Relaxed structures from a DFT study of these cases:
- MoO2Cl2 adsorbed on a full inhibitor layer of pyridine (bound by pyridine → C5H4N* + ½ H2; 4.6 per nm²) on bare Mo(110)
- the reaction MoO2Cl2 → MoOCl2* + O* at a full inhibitor layer of pyridine (bound by pyridine → C5H4N* + ½ H2; 4.6 per nm²) on bare Mo(110)
- the reaction MoO2Cl2 → MoO2Cl2* (between the inhibitors) at a full inhibitor layer of pyridine (bound by pyridine → C5H4N* + ½ H2; 4.6 per nm²) on bare Mo(110)
- the reaction MoO2Cl2 → MoO2Cl* + Cl* at a full inhibitor layer of pyridine (bound by pyridine → C5H4N* + ½ H2; 4.6 per nm²) on bare Mo(110)
- the reaction [C5H4N]* + MoO2Cl2 → Cl* + [C5H4N]MoO2Cl* at a full inhibitor layer of pyridine (bound by pyridine → C5H4N* + ½ H2; 4.6 per nm²) on bare Mo(110)
- MoO2Cl2 adsorbed on a full inhibitor layer of pyridine (bound by pyridine → C5H4N* + ½ H2; 4.6 per nm²), less one molecule per cell, on bare Mo(110)

They can include metastable forms and reference structures, such as a clean host or a free molecule. Learned potentials proposed many of the starting structures, and made any amorphous part.

A slab (C35Cl2H28Mo89N7O2), relaxed in r2SCAN+rVV10 with the first 44 atoms held:
163
Lattice="12.9631 0 0 -6.1003 11.8623 0 0 0 27.5" pbc="T T F"
Mo 6.482 0 6
Mo 9.15 0.539 6
Mo 11.819 1.078 6
Mo 1.525 1.618 6
Mo 4.194 2.157 6
Mo 6.863 2.696 6
Mo 9.532 3.235 6
Mo -0.762 3.774 6
Mo 1.906 4.314 6
Mo 4.575 4.853 6
Mo 7.244 5.392 6
Mo -3.05 5.931 6
Mo -0.381 6.47 6
Mo 2.288 7.01 6
Mo 4.957 7.549 6
Mo 7.625 8.088 6
Mo -2.669 8.627 6
Mo 0 9.166 6
Mo 2.669 9.706 6
Mo 5.338 10.245 6
Mo -4.957 10.784 6
Mo -2.288 11.323 6
Mo 0 0 8.223
Mo 2.669 0.539 8.223
Mo 5.338 1.078 8.223
Mo 8.007 1.618 8.223
Mo 10.676 2.157 8.223
Mo 0.381 2.696 8.223
Mo 3.05 3.235 8.223
Mo 5.719 3.774 8.223
Mo 8.388 4.314 8.223
Mo -1.906 4.853 8.223
Mo 0.763 5.392 8.223
Mo 3.431 5.931 8.223
Mo 6.1 6.47 8.223
Mo 8.769 7.01 8.223
Mo -1.525 7.549 8.223
Mo 1.144 8.088 8.223
Mo 3.813 8.627 8.223
Mo 6.482 9.166 8.223
Mo -3.813 9.706 8.223
Mo -1.144 10.245 8.223
Mo 1.525 10.784 8.223
Mo 4.194 11.323 8.223
Mo 6.451 0.009 10.412
Mo 6.875 2.693 10.438
Mo -0.771 3.788 10.412
Mo 4.973 7.538 10.44
Mo 7.623 8.113 10.449
Mo 2.676 9.685 10.45
Mo 5.309 10.258 10.441
Mo -2.282 11.288 10.433
Mo 9.14 0.535 10.477
Mo 11.83 1.084 10.492
Mo 1.551 1.613 10.453
Mo 4.17 2.165 10.46
Mo 9.545 3.249 10.467
Mo 1.879 4.301 10.497
Mo 4.561 4.839 10.463
Mo 7.241 5.388 10.463
Mo 9.89 5.961 10.458
Mo -0.384 6.479 10.489
Mo 2.279 7.017 10.459
Mo -2.653 8.633 10.465
Mo 0.016 9.177 10.489
Mo -4.973 10.772 10.474
Mo 5.372 1.076 12.532
Mo 2.632 0.509 12.577
Mo 8.02 1.639 12.615
Mo 10.679 2.142 12.637
Mo 5.732 3.791 12.632
Mo 8.371 4.301 12.614
Mo -1.837 4.829 12.637
Mo 3.399 5.875 12.61
Mo 6.061 6.487 12.588
Mo 8.765 7.012 12.575
Mo -1.516 7.544 12.639
Mo 3.806 8.675 12.603
Mo 4.214 11.329 12.621
Mo 6.858 11.823 12.627
Mo 0.344 2.664 12.7
Mo 0.787 5.385 12.663
Mo 1.155 8.01 12.69
Mo 6.462 9.129 12.666
Mo -3.734 9.764 12.711
Mo -1.136 10.231 12.652
Mo 1.532 10.831 12.651
Mo 3.162 3.201 12.772
C 6.837 0.626 14.225
C 1.198 1.411 14.25
C -2.665 6.302 14.22
C 2.805 10.085 14.235
C -1.289 3.303 14.262
N -0.207 4.235 14.317
N 5.131 5.386 14.256
N 9.15 5.467 14.283
N 0.003 11.27 14.284
N 2.567 1.776 14.361
C 4.054 4.463 14.375
N 2.398 8.729 14.378
C 7.279 9.318 14.655
N -4.329 9.466 14.762
H 6.465 6.702 15.181
H 12.494 0.565 15.35
H 3.567 11.805 15.3
C 0.595 0.779 15.382
H 4.342 1.642 15.446
H 7.652 2.218 15.424
C 5.636 6.025 15.371
H -1.235 7.367 15.45
C 3.331 10.749 15.386
C 7.133 1.265 15.469
C 3.291 1.377 15.465
H 10.266 2.2 15.465
C 11.125 2.866 15.507
H 7.738 4.5 15.456
C 8.603 5.153 15.501
H 1.059 5.361 15.536
C -2.136 6.759 15.459
H -0.685 9.713 15.487
C -0.258 10.708 15.517
C 0.26 4.63 15.557
H 2.308 7.055 15.615
C 2.606 8.095 15.578
C 3.534 4.314 15.702
H 2.682 3.667 15.838
H 5.474 9.011 15.77
C 6.545 9.135 15.839
H -2.639 9.577 15.943
C -3.711 9.441 15.95
C 1.319 0.496 16.511
C 2.705 0.773 16.538
C 5.131 5.849 16.62
C 3.467 10.103 16.586
C 6.78 0.723 16.673
C -1.324 3.251 16.71
C -0.239 4.158 16.729
C 9.11 5.612 16.68
C -2.717 6.445 16.659
C 3.113 8.736 16.674
C 0.037 11.325 16.693
C 4.037 4.974 16.79
C 7.18 9.076 17.07
C -4.402 9.238 17.132
H 0.837 0.048 17.369
H 3.313 0.512 17.395
H 5.563 6.396 17.448
O -0.403 8.355 17.439
H 3.839 10.626 17.459
H 7.005 1.237 17.6
H 11.209 2.892 17.637
H 8.637 5.328 17.611
H -2.298 6.825 17.581
H 3.244 8.181 17.592
H -0.196 10.82 17.62
H 0.194 4.51 17.656
H 3.576 4.85 17.761
H 6.602 8.919 17.976
H -3.858 9.205 18.068
O 1.541 6.409 18.24
Mo 0.491 7.666 18.72
Cl 1.56 9.312 19.917
Cl -1.001 6.85 20.258

A slab (C35Cl2H28Mo89N7O2, net moment 0.8 μB), relaxed in r2SCAN+rVV10 with the first 44 atoms held:
163
Lattice="12.9631 0 0 -6.1003 11.8623 0 0 0 27.5" pbc="T T F"
Mo 6.482 0 6
Mo 9.15 0.539 6
Mo 11.819 1.078 6
Mo 1.525 1.618 6
Mo 4.194 2.157 6
Mo 6.863 2.696 6
Mo 9.532 3.235 6
Mo -0.762 3.774 6
Mo 1.906 4.314 6
Mo 4.575 4.853 6
Mo 7.244 5.392 6
Mo -3.05 5.931 6
Mo -0.381 6.47 6
Mo 2.288 7.01 6
Mo 4.957 7.549 6
Mo 7.625 8.088 6
Mo -2.669 8.627 6
Mo 0 9.166 6
Mo 2.669 9.706 6
Mo 5.338 10.245 6
Mo -4.957 10.784 6
Mo -2.288 11.323 6
Mo 0 0 8.223
Mo 2.669 0.539 8.223
Mo 5.338 1.078 8.223
Mo 8.007 1.618 8.223
Mo 10.676 2.157 8.223
Mo 0.381 2.696 8.223
Mo 3.05 3.235 8.223
Mo 5.719 3.774 8.223
Mo 8.388 4.314 8.223
Mo -1.906 4.853 8.223
Mo 0.763 5.392 8.223
Mo 3.431 5.931 8.223
Mo 6.1 6.47 8.223
Mo 8.769 7.01 8.223
Mo -1.525 7.549 8.223
Mo 1.144 8.088 8.223
Mo 3.813 8.627 8.223
Mo 6.482 9.166 8.223
Mo -3.813 9.706 8.223
Mo -1.144 10.245 8.223
Mo 1.525 10.784 8.223
Mo 4.194 11.323 8.223
Mo 6.451 0.009 10.412
Mo 6.875 2.693 10.438
Mo -0.772 3.788 10.412
Mo 4.973 7.538 10.44
Mo 7.622 8.113 10.448
Mo 2.676 9.686 10.45
Mo 5.31 10.258 10.441
Mo -2.281 11.288 10.433
Mo 9.14 0.535 10.477
Mo 11.83 1.083 10.493
Mo 1.551 1.612 10.453
Mo 4.169 2.166 10.46
Mo 9.545 3.249 10.467
Mo 1.878 4.301 10.496
Mo 4.561 4.839 10.463
Mo 7.24 5.388 10.463
Mo 9.89 5.961 10.457
Mo -0.384 6.48 10.49
Mo 2.279 7.017 10.459
Mo -2.653 8.632 10.467
Mo 0.016 9.177 10.49
Mo -4.972 10.772 10.475
Mo 5.372 1.076 12.53
Mo 2.633 0.509 12.575
Mo 8.019 1.64 12.615
Mo 10.679 2.143 12.638
Mo 5.732 3.791 12.632
Mo 8.368 4.3 12.613
Mo -1.835 4.83 12.636
Mo 3.399 5.875 12.608
Mo 6.06 6.487 12.588
Mo 8.765 7.01 12.573
Mo -1.515 7.544 12.64
Mo 3.808 8.674 12.6
Mo 1.532 10.831 12.65
Mo 4.213 11.33 12.621
Mo 6.857 11.824 12.629
Mo 0.344 2.663 12.699
Mo 0.787 5.384 12.663
Mo 1.157 8.012 12.69
Mo 6.462 9.13 12.665
Mo -3.734 9.762 12.712
Mo -1.135 10.231 12.653
Mo 3.162 3.201 12.771
C 6.836 0.631 14.226
C -2.673 6.293 14.216
C 2.808 10.089 14.235
C 1.198 1.413 14.251
C -1.289 3.303 14.264
N -0.211 4.238 14.318
N 5.13 5.386 14.256
N 9.141 5.462 14.284
N 0.003 11.277 14.283
N 2.567 1.777 14.362
C 4.053 4.464 14.376
N 2.402 8.735 14.377
C 7.275 9.318 14.657
N -4.333 9.461 14.76
H 6.463 6.703 15.18
H 3.568 11.81 15.298
H 12.494 0.568 15.351
C 0.595 0.781 15.382
H 4.341 1.646 15.447
H 7.655 2.219 15.429
C 5.634 6.027 15.37
C -2.144 6.758 15.45
H -1.241 7.363 15.442
C 3.333 10.753 15.385
C 7.135 1.267 15.471
C 3.29 1.379 15.465
H 10.267 2.198 15.466
C 11.124 2.867 15.508
H 7.732 4.496 15.463
C 8.595 5.152 15.504
H 1.048 5.373 15.539
H -0.687 9.718 15.485
C -0.261 10.712 15.514
C 0.252 4.639 15.558
H 2.302 7.063 15.619
C 2.605 8.102 15.578
C 3.531 4.318 15.701
H 2.677 3.673 15.837
H 5.472 9.018 15.776
C 6.544 9.138 15.842
C -3.711 9.434 15.947
H -2.638 9.561 15.939
C 1.321 0.496 16.511
C 2.706 0.773 16.539
C 5.125 5.855 16.618
C 3.465 10.108 16.586
C 6.782 0.721 16.674
C -1.33 3.258 16.711
C -0.248 4.168 16.731
C 9.102 5.62 16.679
C -2.726 6.452 16.652
C 3.111 8.743 16.674
C 0.037 11.325 16.692
C 4.03 4.981 16.788
C 7.181 9.078 17.072
C -4.4 9.235 17.131
H 0.838 0.049 17.369
H 3.313 0.514 17.396
H 5.554 6.404 17.446
O -0.411 8.359 17.356
H 3.83 10.632 17.462
H 7.012 1.23 17.603
H 11.202 2.901 17.639
H 8.632 5.339 17.613
H -2.305 6.838 17.572
H 3.23 8.192 17.596
H -0.191 10.814 17.617
H 0.182 4.527 17.657
H 3.563 4.866 17.758
H 6.605 8.925 17.98
H -3.854 9.2 18.065
O 1.555 6.387 18.21
Mo 0.479 7.651 18.642
Cl 1.501 9.309 19.893
Cl -1.041 6.862 20.188

A slab (C35Cl2H28Mo89N7O2), relaxed in r2SCAN+rVV10 with the first 44 atoms held:
163
Lattice="12.9631 0 0 -6.1003 11.8623 0 0 0 27.5" pbc="T T F"
Mo 6.482 0 6
Mo 9.15 0.539 6
Mo 11.819 1.078 6
Mo 1.525 1.618 6
Mo 4.194 2.157 6
Mo 6.863 2.696 6
Mo 9.532 3.235 6
Mo -0.762 3.774 6
Mo 1.906 4.314 6
Mo 4.575 4.853 6
Mo 7.244 5.392 6
Mo -3.05 5.931 6
Mo -0.381 6.47 6
Mo 2.288 7.01 6
Mo 4.957 7.549 6
Mo 7.625 8.088 6
Mo -2.669 8.627 6
Mo 0 9.166 6
Mo 2.669 9.706 6
Mo 5.338 10.245 6
Mo -4.957 10.784 6
Mo -2.288 11.323 6
Mo 0 0 8.223
Mo 2.669 0.539 8.223
Mo 5.338 1.078 8.223
Mo 8.007 1.618 8.223
Mo 10.676 2.157 8.223
Mo 0.381 2.696 8.223
Mo 3.05 3.235 8.223
Mo 5.719 3.774 8.223
Mo 8.388 4.314 8.223
Mo -1.906 4.853 8.223
Mo 0.763 5.392 8.223
Mo 3.431 5.931 8.223
Mo 6.1 6.47 8.223
Mo 8.769 7.01 8.223
Mo -1.525 7.549 8.223
Mo 1.144 8.088 8.223
Mo 3.813 8.627 8.223
Mo 6.482 9.166 8.223
Mo -3.813 9.706 8.223
Mo -1.144 10.245 8.223
Mo 1.525 10.784 8.223
Mo 4.194 11.323 8.223
Mo 9.15 0.532 10.444
Mo -0.743 3.784 10.393
Mo 2.298 6.992 10.417
Mo 4.966 7.537 10.43
Mo 7.629 8.121 10.444
Mo 0.001 9.166 10.434
Mo 2.672 9.696 10.449
Mo 5.311 10.239 10.439
Mo -2.302 11.323 10.392
Mo 6.492 0.019 10.465
Mo 11.834 1.083 10.472
Mo 1.559 1.612 10.459
Mo 4.211 2.174 10.507
Mo 6.878 2.705 10.473
Mo 9.553 3.247 10.469
Mo 1.896 4.282 10.512
Mo 4.553 4.838 10.485
Mo 7.24 5.388 10.482
Mo 9.894 5.941 10.464
Mo -0.378 6.445 10.477
Mo -2.675 8.623 10.451
Mo -4.99 10.776 10.476
Mo -1.187 10.289 12.456
Mo 2.646 0.513 12.554
Mo 8.085 1.713 12.587
Mo 10.683 2.184 12.618
Mo 3.412 5.916 12.585
Mo 6.06 6.516 12.587
Mo 8.702 6.993 12.584
Mo 1.166 8.059 12.554
Mo 6.421 9.175 12.635
Mo 4.144 11.402 12.601
Mo 6.852 11.821 12.625
Mo 5.468 1.03 12.725
Mo 0.326 2.712 12.65
Mo 5.729 3.727 12.742
Mo -1.914 4.881 12.653
Mo 0.732 5.398 12.734
Mo -1.582 7.55 12.719
Mo 3.777 8.678 12.658
Mo 1.545 10.745 12.733
Mo 3.161 3.196 12.773
Mo 8.293 4.347 12.765
Mo -3.768 9.706 12.805
O -2.034 9.191 13.976
O -0.151 11.23 13.961
C 1.111 1.35 14.174
N 2.454 1.785 14.323
C -1.269 3.372 14.251
N 4.888 5.732 14.276
C -2.721 6.04 14.311
C 7.503 3.023 14.436
N -0.059 4.11 14.369
C 4.142 4.521 14.399
N 8.858 5.752 14.365
N 6.569 1.95 14.465
Mo -0.055 9.209 14.479
C 3.204 10.751 14.478
N 3.335 9.386 14.682
C 7.049 9.59 14.663
N -4.557 9.505 14.795
Cl 1.11 7.029 14.874
H 5.647 7.454 15.156
H 12.375 0.573 15.269
C 0.476 0.78 15.319
H 8.946 0.771 15.423
C 3.148 1.368 15.433
H 4.187 1.643 15.436
H 10.249 2.225 15.353
C 11.144 2.825 15.448
C 5.16 6.51 15.378
H 7.114 5.717 15.469
C 8.147 6.011 15.508
C -2.119 6.454 15.534
H 5.661 0.468 15.622
C 0.52 4.214 15.619
H 1.471 4.717 15.641
H -1.048 6.559 15.575
C 2.98 11.575 15.594
C 6.289 1.34 15.671
C 8.139 3.299 15.689
H 8.978 3.968 15.692
C 3.758 4.218 15.744
C 6.299 9.688 15.847
H 5.241 9.855 15.779
H 3.127 3.368 15.921
C 3.202 8.883 15.925
H 3.275 7.815 16.025
C -3.952 9.491 15.992
H -2.871 9.474 15.997
C 1.163 0.562 16.483
C 2.552 0.796 16.516
C -1.269 3.028 16.678
C 4.87 6.134 16.653
C 8.722 6.458 16.657
C -2.848 6.666 16.679
C -0.051 3.744 16.757
C 4.132 4.95 16.838
C 6.79 1.741 16.873
C 7.774 2.738 16.881
Cl -0.287 9.561 16.865
C 2.91 11.059 16.879
C 3.005 9.68 17.036
C 6.896 9.564 17.089
C -4.681 9.47 17.168
H 0.648 0.195 17.359
H 3.156 0.536 17.377
H 8.104 6.61 17.532
H 5.152 6.782 17.473
H 11.23 2.614 17.566
H -2.343 6.98 17.585
H 0.46 3.892 17.7
H 2.737 11.71 17.728
H 6.481 1.212 17.766
H 8.278 3.035 17.795
H 3.824 4.634 17.828
H 2.899 9.21 18.006
H 6.287 9.593 17.988
H -4.156 9.41 18.113

A slab (C35Cl2H28Mo89N7O2), relaxed in r2SCAN+rVV10 with the first 44 atoms held:
163
Lattice="12.9631 0 0 -6.1003 11.8623 0 0 0 27.5" pbc="T T F"
Mo 6.482 0 6
Mo 9.15 0.539 6
Mo 11.819 1.078 6
Mo 1.525 1.618 6
Mo 4.194 2.157 6
Mo 6.863 2.696 6
Mo 9.532 3.235 6
Mo -0.762 3.774 6
Mo 1.906 4.314 6
Mo 4.575 4.853 6
Mo 7.244 5.392 6
Mo -3.05 5.931 6
Mo -0.381 6.47 6
Mo 2.288 7.01 6
Mo 4.957 7.549 6
Mo 7.625 8.088 6
Mo -2.669 8.627 6
Mo 0 9.166 6
Mo 2.669 9.706 6
Mo 5.338 10.245 6
Mo -4.957 10.784 6
Mo -2.288 11.323 6
Mo 0 0 8.223
Mo 2.669 0.539 8.223
Mo 5.338 1.078 8.223
Mo 8.007 1.618 8.223
Mo 10.676 2.157 8.223
Mo 0.381 2.696 8.223
Mo 3.05 3.235 8.223
Mo 5.719 3.774 8.223
Mo 8.388 4.314 8.223
Mo -1.906 4.853 8.223
Mo 0.763 5.392 8.223
Mo 3.431 5.931 8.223
Mo 6.1 6.47 8.223
Mo 8.769 7.01 8.223
Mo -1.525 7.549 8.223
Mo 1.144 8.088 8.223
Mo 3.813 8.627 8.223
Mo 6.482 9.166 8.223
Mo -3.813 9.706 8.223
Mo -1.144 10.245 8.223
Mo 1.525 10.784 8.223
Mo 4.194 11.323 8.223
Mo 6.453 0.002 10.41
Mo 1.554 1.619 10.447
Mo 6.866 2.684 10.427
Mo 9.539 3.242 10.448
Mo -0.761 3.806 10.433
Mo 7.232 5.379 10.443
Mo -3.063 5.972 10.44
Mo 4.977 7.544 10.432
Mo 7.612 8.115 10.435
Mo 2.692 9.695 10.435
Mo 5.323 10.256 10.444
Mo -2.283 11.275 10.449
Mo 9.14 0.531 10.47
Mo 11.829 1.091 10.481
Mo 4.169 2.162 10.457
Mo 1.878 4.294 10.506
Mo 4.548 4.835 10.463
Mo -0.383 6.483 10.528
Mo 2.277 7.01 10.487
Mo -2.672 8.629 10.461
Mo 0.008 9.16 10.516
Mo -4.97 10.785 10.451
Mo 5.367 1.076 12.538
Mo 8.758 6.999 12.537
Mo 2.63 0.541 12.567
Mo 8.006 1.634 12.597
Mo 10.671 2.133 12.605
Mo 5.727 3.78 12.621
Mo 8.359 4.285 12.579
Mo -1.968 4.804 12.622
Mo 3.423 5.881 12.6
Mo 6.056 6.48 12.573
Mo 3.841 8.672 12.599
Mo 6.547 9.147 12.647
Mo -1.139 10.242 12.614
Mo 4.236 11.323 12.641
Mo 6.862 11.847 12.601
Mo 0.349 2.696 12.689
Mo 1.278 8.119 12.72
Mo -3.785 9.741 12.718
Mo 1.552 10.828 12.66
Mo 3.157 3.217 12.777
Mo 0.722 5.372 12.763
Mo -1.567 7.454 12.751
C 6.845 0.607 14.217
C 1.165 1.396 14.234
C -1.311 3.362 14.241
C 2.887 10.186 14.223
N 5.203 5.331 14.254
N 9.175 5.377 14.28
C -2.869 6.453 14.338
N -0.008 11.262 14.254
N 2.526 1.789 14.366
N -0.128 4.133 14.4
C 4.089 4.455 14.383
N 2.564 8.841 14.397
Cl 0.143 7.129 14.573
C 7.662 9.398 14.554
N -4.035 9.824 14.821
H 9.779 0.11 15.19
H 6.666 6.497 15.17
H 12.444 0.564 15.316
H 10.088 2.325 15.306
H 7.893 4.086 15.271
C 3.596 10.892 15.265
C 0.537 0.811 15.376
C 11.021 2.87 15.424
C 8.623 4.873 15.429
C 5.786 5.893 15.37
H 5.876 8.621 15.427
H -0.723 9.697 15.424
C 7.151 1.211 15.475
C 3.221 1.455 15.509
H 4.275 1.708 15.498
H 7.721 2.134 15.457
C -0.295 10.691 15.477
C -2.617 6.96 15.643
H 2.839 7.143 15.598
C 6.877 8.966 15.632
C 3.601 4.308 15.718
C 0.334 4.367 15.676
H 1.196 5.014 15.74
H -1.971 7.816 15.743
C 2.822 8.229 15.686
H 2.738 3.683 15.867
C -3.547 9.846 16.064
H -2.536 10.207 16.18
C 4.144 10.224 16.322
C 1.221 0.63 16.549
C 3.864 8.834 16.523
C 2.602 0.933 16.605
C 5.299 5.728 16.628
C 6.761 0.672 16.667
C -1.439 3.102 16.672
C 8.938 5.328 16.675
C -0.023 11.296 16.663
C -0.27 3.886 16.796
C 4.151 4.929 16.807
C -3.133 6.405 16.784
C 7.363 9.009 16.93
H 4.619 8.212 16.992
H 4.765 10.745 17.044
C -4.303 9.457 17.154
H 0.715 0.235 17.42
H 3.184 0.741 17.498
H 8.478 4.87 17.542
H 5.794 6.207 17.464
H 7.01 1.149 17.606
H 11.017 2.723 17.551
Cl -0.11 7.98 17.639
H -0.275 10.791 17.585
H 0.138 4.146 17.764
H 3.708 4.823 17.789
H -2.868 6.817 17.75
Mo 2.162 8.616 17.829
H 6.731 8.709 17.76
H -3.875 9.509 18.147
O 2.116 10.186 18.514
O 2.848 7.363 18.772

A slab (C35Cl2H28Mo89N7O2), relaxed in r2SCAN+rVV10 with the first 44 atoms held:
163
Lattice="12.9631 0 0 -6.1003 11.8623 0 0 0 27.5" pbc="T T F"
Mo 6.482 0 6
Mo 9.15 0.539 6
Mo 11.819 1.078 6
Mo 1.525 1.618 6
Mo 4.194 2.157 6
Mo 6.863 2.696 6
Mo 9.532 3.235 6
Mo -0.762 3.774 6
Mo 1.906 4.314 6
Mo 4.575 4.853 6
Mo 7.244 5.392 6
Mo -3.05 5.931 6
Mo -0.381 6.47 6
Mo 2.288 7.01 6
Mo 4.957 7.549 6
Mo 7.625 8.088 6
Mo -2.669 8.627 6
Mo 0 9.166 6
Mo 2.669 9.706 6
Mo 5.338 10.245 6
Mo -4.957 10.784 6
Mo -2.288 11.323 6
Mo 0 0 8.223
Mo 2.669 0.539 8.223
Mo 5.338 1.078 8.223
Mo 8.007 1.618 8.223
Mo 10.676 2.157 8.223
Mo 0.381 2.696 8.223
Mo 3.05 3.235 8.223
Mo 5.719 3.774 8.223
Mo 8.388 4.314 8.223
Mo -1.906 4.853 8.223
Mo 0.763 5.392 8.223
Mo 3.431 5.931 8.223
Mo 6.1 6.47 8.223
Mo 8.769 7.01 8.223
Mo -1.525 7.549 8.223
Mo 1.144 8.088 8.223
Mo 3.813 8.627 8.223
Mo 6.482 9.166 8.223
Mo -3.813 9.706 8.223
Mo -1.144 10.245 8.223
Mo 1.525 10.784 8.223
Mo 4.194 11.323 8.223
Mo 6.487 -0.001 10.425
Mo 9.178 0.555 10.395
Mo 6.864 2.688 10.437
Mo -0.747 3.779 10.396
Mo 2.263 7.006 10.441
Mo 4.959 7.535 10.419
Mo 2.673 9.704 10.438
Mo 5.32 10.247 10.426
Mo -2.308 11.291 10.424
Mo 11.833 1.09 10.472
Mo 1.559 1.614 10.464
Mo 4.2 2.163 10.481
Mo 9.54 3.241 10.452
Mo 1.895 4.277 10.495
Mo 4.54 4.859 10.458
Mo 7.242 5.398 10.489
Mo -3.054 5.95 10.462
Mo -0.367 6.452 10.507
Mo 7.631 8.126 10.451
Mo -2.666 8.619 10.509
Mo -0.02 9.14 10.482
Mo -4.984 10.785 10.481
Mo 2.658 0.571 12.569
Mo 5.35 1.033 12.566
Mo 8.02 1.656 12.586
Mo 10.673 2.122 12.61
Mo 8.328 4.233 12.63
Mo -1.93 4.828 12.618
Mo 3.372 5.938 12.575
Mo 6.091 6.48 12.644
Mo 1.146 8.144 12.633
Mo 3.782 8.669 12.615
Mo 6.403 9.183 12.621
Mo 1.619 10.815 12.562
Mo 4.18 11.381 12.601
Mo 6.886 11.79 12.643
Mo 0.317 2.698 12.672
Mo 5.702 3.793 12.713
Mo 0.719 5.369 12.742
Mo 8.631 7.08 12.683
Mo -1.106 10.337 12.665
Mo 3.162 3.23 12.783
Mo -1.597 7.388 12.84
Mo -3.745 9.759 12.88
O 0.495 9.754 13.783
N 8.908 5.565 14.101
C 1.145 1.412 14.225
C -1.364 3.389 14.241
O -2.216 9.987 14.244
N 6.526 1.663 14.288
N 4.777 5.793 14.298
N 2.505 1.803 14.362
C 7.124 2.961 14.355
N -0.109 4.057 14.373
C 4.053 4.574 14.423
C -2.729 6.046 14.39
C 3.259 10.621 14.451
Cl 0.29 7.014 14.581
N 3.16 9.246 14.588
C 6.96 9.714 14.632
C 7.847 6.323 14.65
H 6.969 5.707 14.819
N -4.625 9.801 14.831
Mo -2.855 8.269 15.107
H 5.503 7.532 15.163
H 12.372 0.784 15.347
H 9.938 2.574 15.345
H -0.155 11.761 15.253
C 6.347 0.895 15.418
C 0.473 0.975 15.404
C 10.933 2.995 15.444
C 5.027 6.589 15.397
H 9.245 0.613 15.52
C 3.173 1.475 15.519
H 4.233 1.672 15.51
C 0.406 4.239 15.638
C 3.062 11.4 15.604
C 7.521 3.366 15.673
H 1.348 4.765 15.673
H 2.658 7.613 15.745
C 2.781 8.686 15.746
H 5.089 9.785 15.663
C 3.635 4.299 15.763
H 8.058 4.293 15.798
C -2.461 6.213 15.801
C 8.286 7.105 15.812
C 6.158 9.771 15.779
H 3 3.454 15.94
C -4.094 10.02 16.091
H -3.13 10.505 16.149
H -1.484 6.07 16.237
H 7.522 7.668 16.327
C 1.122 0.899 16.608
C 2.523 1.082 16.649
C 9.419 6.697 16.571
C 6.624 1.361 16.666
C -1.491 3.201 16.679
C 4.729 6.226 16.671
C 7.245 2.624 16.79
C -0.227 3.835 16.771
Cl -1.192 8.888 16.824
C 2.747 10.816 16.823
C 3.989 5.043 16.855
C 2.569 9.437 16.886
C 6.694 9.788 17.069
C -4.899 9.928 17.225
H 0.569 0.672 17.509
H 6.413 0.732 17.521
H 4.994 6.885 17.488
H 3.094 0.908 17.553
H 10.928 2.917 17.573
H -3.427 6.946 17.619
H 0.236 4.035 17.729
H 2.6 11.433 17.702
H 7.527 3.004 17.766
H 3.661 4.738 17.842
H 2.25 8.944 17.795
H 6.034 9.76 17.929
H -4.435 10.046 18.196
